Relaxed surfaces of PdAg15 (P-6m2)

Miller indices refer to the conventional cell with roughly a = 5.9 Å, c = 9.6 Å. A slab's termination, or an adsorbate's site, needn't be the most stable one. Unless it was free, the lattice is the bulk crystal's, which may come from another functional.

A (0001) slab (15 Ag and 1 Pd atoms), relaxed in r2SCAN with the first 8 atoms held:
16
Lattice="5.7795 0 0 -2.8897 5.0052 0 0 0 21.5172" pbc="T T F"
Ag 1.441 0.832 5.989
Ag 4.339 0.832 5.989
Ag 0 3.337 5.955
Ag 2.89 3.342 5.989
Pd 0 0 8.325
Ag -1.442 2.504 8.325
Ag 1.442 2.504 8.325
Ag 0 5.002 8.325
Ag 1.436 0.829 10.665
Ag 4.344 0.829 10.665
Ag 0 3.337 10.682
Ag 2.89 3.347 10.665
Ag 2.89 0.002 13.047
Ag 1.446 2.502 13.047
Ag 4.333 2.502 13.047
Ag 0 0 13.057

A (0001) slab with O added as an adsorbate (15 Ag, 1 O and 1 Pd atoms), relaxed in r2SCAN with the first 8 atoms held:
17
Lattice="5.7795 0 0 -2.8897 5.0052 0 0 0 21.5172" pbc="T T F"
Ag 1.441 0.832 5.989
Ag 4.339 0.832 5.989
Ag 0 3.337 5.955
Ag 2.89 3.342 5.989
Pd 0 0 8.325
Ag -1.442 2.504 8.325
Ag 1.442 2.504 8.325
Ag 0 5.002 8.325
Ag 1.435 0.817 10.668
Ag 4.345 0.817 10.668
Ag 0 3.32 10.682
Ag 2.89 3.335 10.737
Ag 0 4.99 12.967
Ag 1.514 2.523 13.087
Ag 4.266 2.523 13.087
Ag 2.89 4.906 13.104
O 0 1.657 14.265

A (0001) slab with O added as an adsorbate (15 Ag, 1 O and 1 Pd atoms), relaxed in r2SCAN with the first 8 atoms held:
17
Lattice="5.7795 0 0 -2.8897 5.0052 0 0 0 21.5172" pbc="T T F"
Ag 0 0 5.948
Ag 2.89 0.002 5.959
Ag 1.446 2.502 5.959
Ag 4.333 2.502 5.959
Ag 1.437 0.83 8.339
Ag 4.342 0.83 8.339
Ag 0 3.337 8.316
Ag 2.89 3.346 8.339
Pd 0 0 10.724
Ag -1.443 2.504 10.664
Ag 1.444 2.504 10.664
Ag 0 5.004 10.664
Ag 1.387 0.801 13.027
Ag 4.393 0.801 13.026
Ag 0 3.337 12.963
Ag 2.89 3.404 13.026
O 2.89 1.669 14.227

A (0001) slab with O added as an adsorbate (15 Ag, 1 O and 1 Pd atoms), relaxed in r2SCAN with the first 8 atoms held:
17
Lattice="5.7795 0 0 -2.8897 5.0052 0 0 0 21.5172" pbc="T T F"
Ag 1.441 0.832 5.989
Ag 4.339 0.832 5.989
Ag 0 3.337 5.955
Ag 2.89 3.342 5.989
Pd 0 0 8.325
Ag -1.442 2.504 8.325
Ag 1.442 2.504 8.325
Ag 0 5.002 8.325
Ag 1.443 0.833 10.682
Ag 4.336 0.833 10.682
Ag 0 3.337 10.674
Ag 2.89 3.339 10.682
Ag 0 0 12.998
Ag 2.89 0.073 13.082
Ag 1.508 2.466 13.082
Ag 4.271 2.466 13.082
O 0 3.337 14.278

A (0001) slab with OH added as an adsorbate (15 Ag, 1 H, 1 O and 1 Pd atoms), relaxed in r2SCAN with the first 8 atoms held:
18
Lattice="5.7795 0 0 -2.8897 5.0052 0 0 0 21.5172" pbc="T T F"
Ag 0 0 5.948
Ag 2.89 0.002 5.959
Ag 1.446 2.502 5.959
Ag 4.333 2.502 5.959
Ag 1.437 0.83 8.339
Ag 4.342 0.83 8.339
Ag 0 3.337 8.316
Ag 2.89 3.346 8.339
Ag 2.89 0.005 10.676
Pd 5.779 0 10.727
Ag 1.448 2.502 10.676
Ag 4.331 2.501 10.677
Ag 1.388 0.803 13.032
Ag 4.392 0.802 13.035
Ag 0 3.338 12.964
Ag 2.89 3.404 13.034
O 2.888 1.669 14.511
H 2.873 1.668 15.473

A (0001) slab with OH added as an adsorbate (15 Ag, 1 H, 1 O and 1 Pd atoms), relaxed in r2SCAN with the first 8 atoms held:
18
Lattice="5.7795 0 0 -2.8897 5.0052 0 0 0 21.5172" pbc="T T F"
Ag 1.441 0.832 5.989
Ag 4.339 0.832 5.989
Ag 0 3.337 5.955
Ag 2.89 3.342 5.989
Pd 0 0 8.325
Ag -1.442 2.504 8.325
Ag 1.442 2.504 8.325
Ag 0 5.002 8.325
Ag 1.434 0.818 10.661
Ag 4.342 0.83 10.718
Ag -0.011 3.343 10.675
Ag 2.898 3.355 10.661
Ag 1.45 2.5 12.948
Ag 2.942 0.028 13.056
Ag 5.726 0.031 13.075
Ag 4.336 2.443 13.056
O -1.439 4.167 14.549
H -1.442 4.169 15.511

A (0001) slab with OH added as an adsorbate (15 Ag, 1 H, 1 O and 1 Pd atoms), relaxed in r2SCAN with the first 8 atoms held:
18
Lattice="5.7795 0 0 -2.8897 5.0052 0 0 0 21.5172" pbc="T T F"
Ag 0 0 5.948
Ag 2.89 0.002 5.959
Ag 1.446 2.502 5.959
Ag 4.333 2.502 5.959
Ag 1.437 0.83 8.339
Ag 4.342 0.83 8.339
Ag 0 3.337 8.316
Ag 2.89 3.346 8.339
Ag -1.44 2.505 10.684
Ag 1.439 2.513 10.691
Ag 0.006 4.995 10.691
Pd 2.88 5 10.68
Ag 1.441 0.832 12.956
Ag 4.35 0.784 13.026
Ag 2.854 3.375 13.026
Ag 0.052 3.367 13.07
O 4.321 2.496 14.55
H 4.296 2.49 15.511

A (0001) slab (15 Ag and 1 Pd atoms), relaxed in RPBE with the first 8 atoms held:
16
Lattice="5.9367 0 0 -2.9684 5.1413 0 0 0 21.6915" pbc="T T F"
Ag 1.478 0.853 5.995
Ag 4.459 0.853 5.995
Ag 0 3.428 5.953
Ag 2.968 3.435 5.995
Pd 0 0 8.386
Ag -1.48 2.573 8.386
Ag 1.48 2.573 8.386
Ag 0 5.136 8.386
Ag 1.473 0.85 10.774
Ag 4.464 0.85 10.774
Ag 0 3.428 10.796
Ag 2.968 3.441 10.774
Ag 0 0 13.236
Ag 2.968 0.002 13.22
Ag 1.486 2.57 13.22
Ag 4.451 2.57 13.22

A (0001) slab with H added as an adsorbate (15 Ag, 1 H and 1 Pd atoms), relaxed in RPBE with the first 8 atoms held:
17
Lattice="5.9367 0 0 -2.9684 5.1413 0 0 0 21.6915" pbc="T T F"
Ag 1.478 0.853 5.995
Ag 4.459 0.853 5.995
Ag 0 3.428 5.953
Ag 2.968 3.435 5.995
Pd 0 0 8.386
Ag -1.48 2.573 8.386
Ag 1.48 2.573 8.386
Ag 0 5.136 8.386
Ag 4.467 0.85 10.751
Ag 0.005 3.43 10.774
Ag 2.97 3.443 10.752
Ag 1.479 0.853 10.867
Ag -1.483 2.57 13.127
Ag 0.023 0.012 13.283
Ag 2.961 0.008 13.262
Ag 1.489 2.559 13.262
H 1.498 4.291 14.129

A (0001) slab with H added as an adsorbate (15 Ag, 1 H and 1 Pd atoms), relaxed in RPBE with the first 8 atoms held:
17
Lattice="5.9367 0 0 -2.9684 5.1413 0 0 0 21.6915" pbc="T T F"
Ag 1.478 0.853 5.995
Ag 4.459 0.853 5.995
Ag 0 3.428 5.953
Ag 2.968 3.435 5.995
Pd 0 0 8.386
Ag -1.48 2.573 8.386
Ag 1.48 2.573 8.386
Ag 0 5.136 8.386
Ag 1.467 0.847 10.716
Ag 4.457 0.842 10.799
Ag 0.001 3.428 10.822
Ag 2.958 3.439 10.799
Ag 1.473 2.571 13.246
Ag 4.438 2.562 13.179
Ag -0.005 5.132 13.246
Ag 2.942 5.126 13.264
H 1.466 0.847 14.133

A (0001) slab with H added as an adsorbate (15 Ag, 1 H and 1 Pd atoms), relaxed in RPBE with the first 8 atoms held:
17
Lattice="5.9367 0 0 -2.9684 5.1413 0 0 0 21.6915" pbc="T T F"
Ag 0 0 5.946
Ag 2.968 0.002 5.957
Ag 1.486 2.569 5.957
Ag 4.45 2.569 5.957
Ag 1.474 0.851 8.4
Ag 4.462 0.851 8.4
Ag 0 3.428 8.369
Ag 2.968 3.439 8.4
Pd 0 0 10.796
Ag -1.468 2.58 10.785
Ag 1.468 2.58 10.785
Ag 0 5.123 10.785
Ag 1.475 0.852 13.156
Ag 4.461 0.852 13.156
Ag 2.968 3.438 13.156
Ag 0 3.428 13.261
H 0 3.428 14.933

A (0001) slab with O added as an adsorbate (45 Ag, 1 O and 3 Pd atoms), relaxed in r2SCAN with the first 24 atoms held:
49
Lattice="0 10.0103 0 -8.6692 5.0052 0 0 0 21.5172" pbc="T T F"
Ag -1.441 0.832 5.989
Ag -5.779 3.337 5.955
Ag -2.89 3.342 5.989
Ag 0 3.337 5.955
Ag -7.229 5.837 5.989
Ag -4.33 5.837 5.989
Ag -1.449 5.837 5.989
Ag -5.779 8.347 5.989
Ag -2.89 8.342 5.955
Ag 0 8.347 5.989
Ag -7.22 10.842 5.989
Ag -4.339 10.842 5.989
Pd 0 0 8.325
Ag -4.337 2.504 8.325
Ag -1.442 2.504 8.325
Ag -5.779 5.002 8.325
Pd -2.89 5.005 8.325
Ag 0 5.002 8.325
Ag -7.227 7.509 8.325
Ag -4.332 7.509 8.325
Ag -1.448 7.509 8.325
Pd -5.779 10.01 8.325
Ag -2.89 10.007 8.325
Ag -7.222 12.515 8.325
Ag -2.903 3.357 10.643
Ag -1.452 5.841 10.643
Ag -5.784 8.347 10.643
Ag -4.359 10.846 10.643
Ag -1.428 0.824 10.683
Ag -5.794 3.345 10.688
Ag -0.005 3.329 10.661
Ag -7.236 5.825 10.666
Ag -4.343 5.827 10.684
Ag -2.885 8.35 10.661
Ag -7.218 10.858 10.684
Ag -8.663 13.364 10.666
Ag -4.33 2.5 12.995
Ag -1.478 2.53 13.007
Ag -2.865 5.02 13.02
Ag -0.014 4.981 13.009
Ag -7.227 7.52 12.99
Ag -4.321 7.532 13.009
Ag -1.457 7.504 12.99
Ag -5.78 9.982 13.02
Ag -2.93 10.025 13.007
Ag -0.12 0.069 13.093
Ag -5.678 5.068 13.081
Ag -7.228 12.394 13.081
O -7.233 4.176 14.213

A (0001) slab with O added as an adsorbate (45 Ag, 1 O and 3 Pd atoms), relaxed in r2SCAN with the first 24 atoms held:
49
Lattice="0 10.0103 0 -8.6692 5.0052 0 0 0 21.5172" pbc="T T F"
Ag 0 0 5.948
Ag -2.89 5.005 5.948
Ag -5.779 10.01 5.948
Ag -4.333 2.502 5.959
Ag -1.446 2.502 5.959
Ag -5.779 5.007 5.959
Ag 0 5.007 5.959
Ag -7.223 7.507 5.959
Ag -4.336 7.507 5.959
Ag -1.443 7.507 5.959
Ag -2.89 10.012 5.959
Ag -7.226 12.512 5.959
Ag -1.437 0.83 8.339
Ag -5.779 3.337 8.316
Ag -2.89 3.346 8.339
Ag 0 3.337 8.316
Ag -7.232 5.835 8.339
Ag -4.327 5.835 8.339
Ag -1.453 5.835 8.339
Ag -2.89 8.342 8.316
Ag -5.779 8.351 8.339
Ag 0 8.351 8.339
Ag -7.217 10.84 8.339
Ag -4.342 10.84 8.339
Pd -0.006 0.004 10.691
Ag -4.33 2.5 10.684
Ag -1.45 2.5 10.684
Ag -5.765 4.994 10.662
Pd -2.89 4.998 10.691
Ag -0.014 4.994 10.662
Ag -7.241 7.501 10.662
Ag -4.332 7.526 10.662
Ag -1.447 7.526 10.662
Pd -5.773 10.014 10.691
Ag -2.89 10.016 10.684
Ag -7.208 12.506 10.662
Ag -1.346 0.777 13.038
Ag -5.791 3.343 13.011
Ag -2.89 3.451 13.038
Ag -7.203 5.83 12.987
Ag -4.338 5.863 12.987
Ag -1.442 5.863 12.987
Ag -8.658 8.348 13.011
Ag -5.798 8.328 12.987
Ag -2.89 8.329 13.011
Ag -7.246 10.835 12.987
Ag -4.433 10.788 13.038
Ag -8.65 13.333 12.987
O -2.89 1.668 14.199

A (0001) slab with O added as an adsorbate (45 Ag, 1 O and 3 Pd atoms), relaxed in r2SCAN with the first 24 atoms held:
49
Lattice="0 10.0103 0 -8.6692 5.0052 0 0 0 21.5172" pbc="T T F"
Ag -1.441 0.832 5.989
Ag -5.779 3.337 5.955
Ag -2.89 3.342 5.989
Ag 0 3.337 5.955
Ag -7.229 5.837 5.989
Ag -4.33 5.837 5.989
Ag -1.449 5.837 5.989
Ag -5.779 8.347 5.989
Ag -2.89 8.342 5.955
Ag 0 8.347 5.989
Ag -7.22 10.842 5.989
Ag -4.339 10.842 5.989
Pd 0 0 8.325
Ag -4.337 2.504 8.325
Ag -1.442 2.504 8.325
Ag -5.779 5.002 8.325
Pd -2.89 5.005 8.325
Ag 0 5.002 8.325
Ag -7.227 7.509 8.325
Ag -4.332 7.509 8.325
Ag -1.448 7.509 8.325
Pd -5.779 10.01 8.325
Ag -2.89 10.007 8.325
Ag -7.222 12.515 8.325
Ag -1.419 0.819 10.649
Ag -1.471 5.824 10.649
Ag -5.779 8.372 10.649
Ag -5.779 3.337 10.697
Ag -2.903 3.335 10.672
Ag 0 3.337 10.652
Ag -7.216 5.829 10.672
Ag -4.343 5.829 10.672
Ag -2.89 8.342 10.652
Ag -7.22 10.857 10.672
Ag -4.339 10.857 10.672
Ag -8.656 13.345 10.672
Ag -0.014 0.008 13.022
Ag -1.422 2.492 13.002
Ag -2.876 5.013 13.022
Ag -0.02 4.991 13.002
Ag -7.227 7.533 13.002
Ag -4.332 7.533 13.002
Ag -1.468 7.497 13.002
Ag -5.779 9.995 13.022
Ag -2.869 9.996 13.002
Ag -4.237 2.446 13.095
Ag -5.779 5.118 13.095
Ag -7.322 12.457 13.095
O -5.779 3.337 14.256

A (0001) slab with OH added as an adsorbate (45 Ag, 1 H, 1 O and 3 Pd atoms), relaxed in r2SCAN with the first 24 atoms held:
50
Lattice="0 10.0103 0 -8.6692 5.0052 0 0 0 21.5172" pbc="T T F"
Ag -1.441 0.832 5.989
Ag -5.779 3.337 5.955
Ag -2.89 3.342 5.989
Ag 0 3.337 5.955
Ag -7.229 5.837 5.989
Ag -4.33 5.837 5.989
Ag -1.449 5.837 5.989
Ag -5.779 8.347 5.989
Ag -2.89 8.342 5.955
Ag 0 8.347 5.989
Ag -7.22 10.842 5.989
Ag -4.339 10.842 5.989
Pd 0 0 8.325
Ag -4.337 2.504 8.325
Ag -1.442 2.504 8.325
Ag -5.779 5.002 8.325
Pd -2.89 5.005 8.325
Ag 0 5.002 8.325
Ag -7.227 7.509 8.325
Ag -4.332 7.509 8.325
Ag -1.448 7.509 8.325
Pd -5.779 10.01 8.325
Ag -2.89 10.007 8.325
Ag -7.222 12.515 8.325
Ag -2.897 3.354 10.645
Ag -1.454 5.836 10.645
Ag -5.781 8.352 10.645
Ag -4.353 10.843 10.645
Ag -1.425 0.823 10.676
Ag -5.797 3.347 10.699
Ag -0.003 3.333 10.662
Ag -7.235 5.821 10.679
Ag -4.343 5.826 10.679
Ag -2.888 8.347 10.662
Ag -7.217 10.858 10.678
Ag -8.659 13.365 10.679
Ag -4.318 2.493 12.99
Ag -1.466 2.531 13.014
Ag -2.861 5.008 13.026
Ag -0.018 4.981 13.018
Ag -7.223 7.53 12.986
Ag -4.322 7.535 13.018
Ag -1.463 7.496 12.987
Ag -5.767 9.984 13.026
Ag -2.925 10.015 13.014
Ag -0.122 0.071 13.064
Ag -5.667 5.073 13.055
Ag -7.226 12.381 13.054
O -7.229 14.182 14.437
H -7.232 14.184 15.4

A (0001) slab with OH added as an adsorbate (45 Ag, 1 H, 1 O and 3 Pd atoms), relaxed in r2SCAN with the first 24 atoms held:
50
Lattice="0 10.0103 0 -8.6692 5.0052 0 0 0 21.5172" pbc="T T F"
Ag 0 0 5.948
Ag -2.89 5.005 5.948
Ag -5.779 10.01 5.948
Ag -4.333 2.502 5.959
Ag -1.446 2.502 5.959
Ag -5.779 5.007 5.959
Ag 0 5.007 5.959
Ag -7.223 7.507 5.959
Ag -4.336 7.507 5.959
Ag -1.443 7.507 5.959
Ag -2.89 10.012 5.959
Ag -7.226 12.512 5.959
Ag -1.437 0.83 8.339
Ag -5.779 3.337 8.316
Ag -2.89 3.346 8.339
Ag 0 3.337 8.316
Ag -7.232 5.835 8.339
Ag -4.327 5.835 8.339
Ag -1.453 5.835 8.339
Ag -2.89 8.342 8.316
Ag -5.779 8.351 8.339
Ag 0 8.351 8.339
Ag -7.217 10.84 8.339
Ag -4.342 10.84 8.339
Pd -0.015 0.009 10.686
Ag -4.325 2.497 10.696
Ag -1.455 2.497 10.696
Ag -5.77 4.997 10.659
Pd -2.89 4.988 10.686
Ag -0.009 4.997 10.659
Ag -7.236 7.504 10.659
Ag -4.332 7.52 10.659
Ag -1.448 7.52 10.659
Pd -5.765 10.019 10.686
Ag -2.89 10.022 10.696
Ag -7.212 12.509 10.659
Ag -1.327 0.766 13.023
Ag -5.799 3.348 12.997
Ag -2.89 3.473 13.023
Ag -7.197 5.836 12.989
Ag -4.346 5.865 12.989
Ag -1.434 5.865 12.989
Ag -5.796 8.32 12.989
Ag -2.89 8.32 12.997
Ag -8.65 8.353 12.997
Ag -7.252 10.842 12.989
Ag -4.453 10.776 13.023
Ag -8.653 13.325 12.989
O -2.89 1.668 14.396
H -2.89 1.668 15.358

A (0001) slab with OH added as an adsorbate (45 Ag, 1 H, 1 O and 3 Pd atoms), relaxed in r2SCAN with the first 24 atoms held:
50
Lattice="0 10.0103 0 -8.6692 5.0052 0 0 0 21.5172" pbc="T T F"
Ag -1.441 0.832 5.989
Ag -5.779 3.337 5.955
Ag -2.89 3.342 5.989
Ag 0 3.337 5.955
Ag -7.229 5.837 5.989
Ag -4.33 5.837 5.989
Ag -1.449 5.837 5.989
Ag -5.779 8.347 5.989
Ag -2.89 8.342 5.955
Ag 0 8.347 5.989
Ag -7.22 10.842 5.989
Ag -4.339 10.842 5.989
Pd 0 0 8.325
Ag -4.337 2.504 8.325
Ag -1.442 2.504 8.325
Ag -5.779 5.002 8.325
Pd -2.89 5.005 8.325
Ag 0 5.002 8.325
Ag -7.227 7.509 8.325
Ag -4.332 7.509 8.325
Ag -1.448 7.509 8.325
Pd -5.779 10.01 8.325
Ag -2.89 10.007 8.325
Ag -7.222 12.515 8.325
Ag -4.316 5.829 10.645
Ag -0.001 8.365 10.645
Ag -4.355 10.834 10.645
Ag -1.437 0.846 10.674
Ag -5.781 3.337 10.655
Ag -2.877 3.34 10.674
Ag -0.001 3.337 10.714
Ag -1.441 5.827 10.674
Ag -7.234 5.851 10.674
Ag -5.794 8.345 10.674
Ag -2.891 8.343 10.655
Ag -7.23 10.832 10.674
Ag -5.765 4.987 13.01
Ag -2.911 5.017 13.011
Ag -4.312 7.504 13.01
Ag -1.455 7.533 13.01
Ag -5.762 10.023 13.011
Ag -2.908 9.992 13.01
Ag -0.002 9.989 13.011
Ag -7.218 12.538 13.01
Ag -4.361 12.509 13.01
Ag -1.541 2.449 13.058
Ag -0.002 5.116 13.058
Ag -7.132 7.454 13.059
O -0.003 3.338 14.488
H -0.004 3.339 15.45

A (0001) slab with H added as an adsorbate (45 Ag, 1 H and 3 Pd atoms), relaxed in r2SCAN with the first 24 atoms held:
49
Lattice="0 10.0103 0 -8.6692 5.0052 0 0 0 21.5172" pbc="T T F"
Ag 0 0 5.948
Ag -2.89 5.005 5.948
Ag -5.779 10.01 5.948
Ag -4.333 2.502 5.959
Ag -1.446 2.502 5.959
Ag -5.779 5.007 5.959
Ag 0 5.007 5.959
Ag -7.223 7.507 5.959
Ag -4.336 7.507 5.959
Ag -1.443 7.507 5.959
Ag -2.89 10.012 5.959
Ag -7.226 12.512 5.959
Ag -1.437 0.83 8.339
Ag -5.779 3.337 8.316
Ag -2.89 3.346 8.339
Ag 0 3.337 8.316
Ag -7.232 5.835 8.339
Ag -4.327 5.835 8.339
Ag -1.453 5.835 8.339
Ag -2.89 8.342 8.316
Ag -5.779 8.351 8.339
Ag 0 8.351 8.339
Ag -7.217 10.84 8.339
Ag -4.342 10.84 8.339
Ag -4.337 2.505 10.669
Ag -1.441 2.503 10.669
Pd -8.646 5.019 10.694
Ag -5.779 4.996 10.669
Pd -2.913 5.019 10.694
Ag -7.231 7.512 10.669
Ag -4.328 7.512 10.669
Ag -1.448 7.509 10.669
Ag -8.668 10.006 10.669
Pd -5.779 9.984 10.694
Ag -2.891 10.006 10.669
Ag -7.222 12.516 10.669
Ag -1.438 0.837 12.993
Ag -2.895 3.34 12.993
Ag -0.02 3.348 13.02
Ag -7.244 5.827 13.038
Ag -4.315 5.827 13.038
Ag -1.451 5.843 12.993
Ag -5.779 8.364 13.037
Ag -2.869 8.353 13.02
Ag -7.224 10.837 12.993
Ag -4.335 10.837 12.993
Ag -5.779 13.324 13.02
Ag -8.663 13.35 12.993
H -5.779 6.674 13.924

A (0001) slab with H added as an adsorbate (45 Ag, 1 H and 3 Pd atoms), relaxed in r2SCAN with the first 24 atoms held:
49
Lattice="0 10.0103 0 -8.6692 5.0052 0 0 0 21.5172" pbc="T T F"
Ag 0 0 5.948
Ag -2.89 5.005 5.948
Ag -5.779 10.01 5.948
Ag -4.333 2.502 5.959
Ag -1.446 2.502 5.959
Ag -5.779 5.007 5.959
Ag 0 5.007 5.959
Ag -7.223 7.507 5.959
Ag -4.336 7.507 5.959
Ag -1.443 7.507 5.959
Ag -2.89 10.012 5.959
Ag -7.226 12.512 5.959
Ag -1.437 0.83 8.339
Ag -5.779 3.337 8.316
Ag -2.89 3.346 8.339
Ag 0 3.337 8.316
Ag -7.232 5.835 8.339
Ag -4.327 5.835 8.339
Ag -1.453 5.835 8.339
Ag -2.89 8.342 8.316
Ag -5.779 8.351 8.339
Ag 0 8.351 8.339
Ag -7.217 10.84 8.339
Ag -4.342 10.84 8.339
Ag -4.34 2.505 10.646
Pd -0.004 0.002 10.665
Ag -1.451 2.509 10.687
Ag -5.776 4.991 10.687
Pd -2.888 4.999 10.674
Ag -7.231 7.508 10.664
Ag -4.33 7.508 10.666
Ag -1.449 7.513 10.664
Ag -8.668 10.006 10.666
Pd -5.774 10.012 10.674
Ag -2.899 10.013 10.687
Ag -7.21 12.517 10.687
Ag -1.421 0.82 12.994
Ag -0.006 3.332 13.023
Ag -2.89 3.356 13.036
Ag -7.224 5.837 12.989
Ag -1.458 5.838 12.983
Ag -4.332 5.864 12.991
Ag -2.889 8.35 13.023
Ag -5.785 8.354 12.983
Ag -7.245 10.829 12.991
Ag -4.351 10.835 13.036
Ag -8.667 13.348 12.989
Ag -5.795 3.346 13.09
H -4.311 2.489 13.968

A (0001) slab with H added as an adsorbate (45 Ag, 1 H and 3 Pd atoms), relaxed in r2SCAN with the first 24 atoms held:
49
Lattice="0 10.0103 0 -8.6692 5.0052 0 0 0 21.5172" pbc="T T F"
Ag -1.441 0.832 5.989
Ag -5.779 3.337 5.955
Ag -2.89 3.342 5.989
Ag 0 3.337 5.955
Ag -7.229 5.837 5.989
Ag -4.33 5.837 5.989
Ag -1.449 5.837 5.989
Ag -5.779 8.347 5.989
Ag -2.89 8.342 5.955
Ag 0 8.347 5.989
Ag -7.22 10.842 5.989
Ag -4.339 10.842 5.989
Pd 0 0 8.325
Ag -4.337 2.504 8.325
Ag -1.442 2.504 8.325
Ag -5.779 5.002 8.325
Pd -2.89 5.005 8.325
Ag 0 5.002 8.325
Ag -7.227 7.509 8.325
Ag -4.332 7.509 8.325
Ag -1.448 7.509 8.325
Pd -5.779 10.01 8.325
Ag -2.89 10.007 8.325
Ag -7.222 12.515 8.325
Ag -2.892 3.352 10.649
Ag -7.235 5.838 10.645
Ag -0.005 8.352 10.645
Ag -4.348 10.839 10.649
Ag -1.42 0.82 10.675
Ag -5.781 3.338 10.668
Ag -0.005 3.34 10.669
Ag -4.348 5.823 10.678
Ag -1.46 5.832 10.651
Ag -2.895 8.344 10.669
Ag -5.781 8.358 10.651
Ag -7.217 10.864 10.678
Ag -4.317 2.493 13.004
Ag -1.445 2.507 13.019
Ag -2.897 5 13.029
Ag -0.008 5.015 13.018
Ag -7.226 7.534 13
Ag -4.347 7.51 13.018
Ag -1.469 7.496 13
Ag -5.779 10.019 13.029
Ag -2.893 10.008 13.019
Ag -0.027 0.016 13.081
Ag -5.767 5.019 13.074
Ag -7.23 12.495 13.074
H -7.235 4.177 13.967

A (0001) slab with H added as an adsorbate (45 Ag, 1 H and 3 Pd atoms), relaxed in r2SCAN with the first 24 atoms held:
49
Lattice="0 10.0103 0 -8.6692 5.0052 0 0 0 21.5172" pbc="T T F"
Ag 0 0 5.948
Ag -2.89 5.005 5.948
Ag -5.779 10.01 5.948
Ag -4.333 2.502 5.959
Ag -1.446 2.502 5.959
Ag -5.779 5.007 5.959
Ag 0 5.007 5.959
Ag -7.223 7.507 5.959
Ag -4.336 7.507 5.959
Ag -1.443 7.507 5.959
Ag -2.89 10.012 5.959
Ag -7.226 12.512 5.959
Ag -1.437 0.83 8.339
Ag -5.779 3.337 8.316
Ag -2.89 3.346 8.339
Ag 0 3.337 8.316
Ag -7.232 5.835 8.339
Ag -4.327 5.835 8.339
Ag -1.453 5.835 8.339
Ag -2.89 8.342 8.316
Ag -5.779 8.351 8.339
Ag 0 8.351 8.339
Ag -7.217 10.84 8.339
Ag -4.342 10.84 8.339
Pd 0 0.009 10.67
Ag -4.335 2.509 10.674
Ag -1.433 2.509 10.676
Ag -5.785 5.002 10.674
Pd -2.882 5.001 10.67
Ag 0 4.991 10.676
Ag -7.236 7.515 10.676
Ag -4.334 7.514 10.674
Ag -1.45 7.505 10.674
Pd -5.787 10.006 10.67
Ag -2.885 10.007 10.674
Ag -7.219 12.51 10.674
Ag -5.779 3.337 13.031
Ag -2.901 3.345 12.995
Ag 0 3.337 13.03
Ag -7.226 5.826 12.995
Ag -4.33 5.837 12.985
Ag -1.457 5.845 12.995
Ag -5.769 8.35 12.995
Ag -2.89 8.342 13.031
Ag 0 8.347 12.985
Ag -7.212 10.85 12.995
Ag -4.339 10.842 12.985
Ag -1.443 10.831 12.995
H 0 3.337 14.68

A (0001) slab with CO added as an adsorbate (45 Ag, 1 C, 1 O and 3 Pd atoms), relaxed in r2SCAN with the first 24 atoms held:
50
Lattice="0 10.0103 0 -8.6692 5.0052 0 0 0 21.5172" pbc="T T F"
Ag -1.441 0.832 5.989
Ag -5.779 3.337 5.955
Ag -2.89 3.342 5.989
Ag 0 3.337 5.955
Ag -7.229 5.837 5.989
Ag -4.33 5.837 5.989
Ag -1.449 5.837 5.989
Ag -5.779 8.347 5.989
Ag -2.89 8.342 5.955
Ag 0 8.347 5.989
Ag -7.22 10.842 5.989
Ag -4.339 10.842 5.989
Pd 0 0 8.325
Ag -4.337 2.504 8.325
Ag -1.442 2.504 8.325
Ag -5.779 5.002 8.325
Pd -2.89 5.005 8.325
Ag 0 5.002 8.325
Ag -7.227 7.509 8.325
Ag -4.332 7.509 8.325
Ag -1.448 7.509 8.325
Pd -5.779 10.01 8.325
Ag -2.89 10.007 8.325
Ag -7.222 12.515 8.325
Ag -2.89 3.343 10.657
Ag -7.233 5.839 10.65
Ag -4.323 5.829 10.651
Ag -1.457 5.829 10.651
Ag -8.664 8.342 10.668
Ag -5.777 8.355 10.655
Ag -2.89 8.358 10.701
Ag -0.003 8.355 10.655
Ag -7.216 10.844 10.65
Ag -4.33 10.829 10.682
Ag -1.449 10.829 10.682
Ag -5.784 13.347 10.668
Ag -4.342 2.522 13.007
Ag -1.438 2.522 13.007
Ag -8.646 5.002 13.014
Ag -5.779 5.006 13.019
Ag -2.89 5.007 13.026
Ag 0 5.006 13.019
Ag -7.225 7.504 13.013
Ag -4.349 7.487 13.006
Ag -1.43 7.487 13.006
Ag -5.802 10.007 13.014
Ag -7.224 12.51 13.013
Ag -2.89 10.011 13.09
C -2.89 9.999 15.248
O -2.89 9.971 16.38

A (0001) slab with CO added as an adsorbate (45 Ag, 1 C, 1 O and 3 Pd atoms), relaxed in r2SCAN with the first 24 atoms held:
50
Lattice="0 10.0103 0 -8.6692 5.0052 0 0 0 21.5172" pbc="T T F"
Ag 0 0 5.948
Ag -2.89 5.005 5.948
Ag -5.779 10.01 5.948
Ag -4.333 2.502 5.959
Ag -1.446 2.502 5.959
Ag -5.779 5.007 5.959
Ag 0 5.007 5.959
Ag -7.223 7.507 5.959
Ag -4.336 7.507 5.959
Ag -1.443 7.507 5.959
Ag -2.89 10.012 5.959
Ag -7.226 12.512 5.959
Ag -1.437 0.83 8.339
Ag -5.779 3.337 8.316
Ag -2.89 3.346 8.339
Ag 0 3.337 8.316
Ag -7.232 5.835 8.339
Ag -4.327 5.835 8.339
Ag -1.453 5.835 8.339
Ag -2.89 8.342 8.316
Ag -5.779 8.351 8.339
Ag 0 8.351 8.339
Ag -7.217 10.84 8.339
Ag -4.342 10.84 8.339
Ag -1.438 2.508 10.666
Ag -5.786 4.999 10.671
Pd -2.899 5.003 10.662
Ag 0 5.002 10.668
Ag -7.231 7.513 10.666
Ag -4.331 7.505 10.666
Ag -1.433 7.517 10.695
Pd -5.77 10.008 10.662
Ag -2.883 10.004 10.671
Pd 0 9.993 10.69
Ag -7.235 12.522 10.695
Ag -4.338 12.51 10.666
Ag -1.452 0.853 12.982
Ag -5.756 3.34 13.009
Ag -2.89 3.341 12.991
Ag 0 3.334 13.024
Ag -4.328 5.838 12.986
Ag -1.461 5.812 12.974
Ag -7.216 5.858 12.982
Ag -5.778 8.346 12.991
Ag -2.912 8.346 13.009
Ag -7.208 10.817 12.974
Ag -4.34 10.844 12.986
Ag 0 8.366 13.057
C -8.661 13.226 15.196
O -8.654 13.081 16.32
